Relaxed surfaces of AlGe2Ru2 (I4/mmm)

Miller indices refer to the conventional cell with roughly a = 3.0 Å, c = 14.8 Å. A slab's termination, or an adsorbate's site, needn't be the most stable one. Unless it was free, the lattice is the bulk crystal's, which may come from another functional.

A (001) slab (2 Al, 4 Ge and 4 Ru atoms, net moment 0.8 μB), relaxed in r2SCAN:
10
Lattice="3.1846 0 0 0 3.1846 0 0 0 26.7504" pbc="T T F"
Ge 0 0 7.106
Ru 1.592 1.592 8.438
Al 0 0 9.826
Ru 1.592 1.592 11.454
Ge 0 0 12.58
Ge 1.592 1.592 14.171
Ru 0 0 15.296
Al 1.592 1.592 16.925
Ru 0 0 18.313
Ge 1.592 1.592 19.644
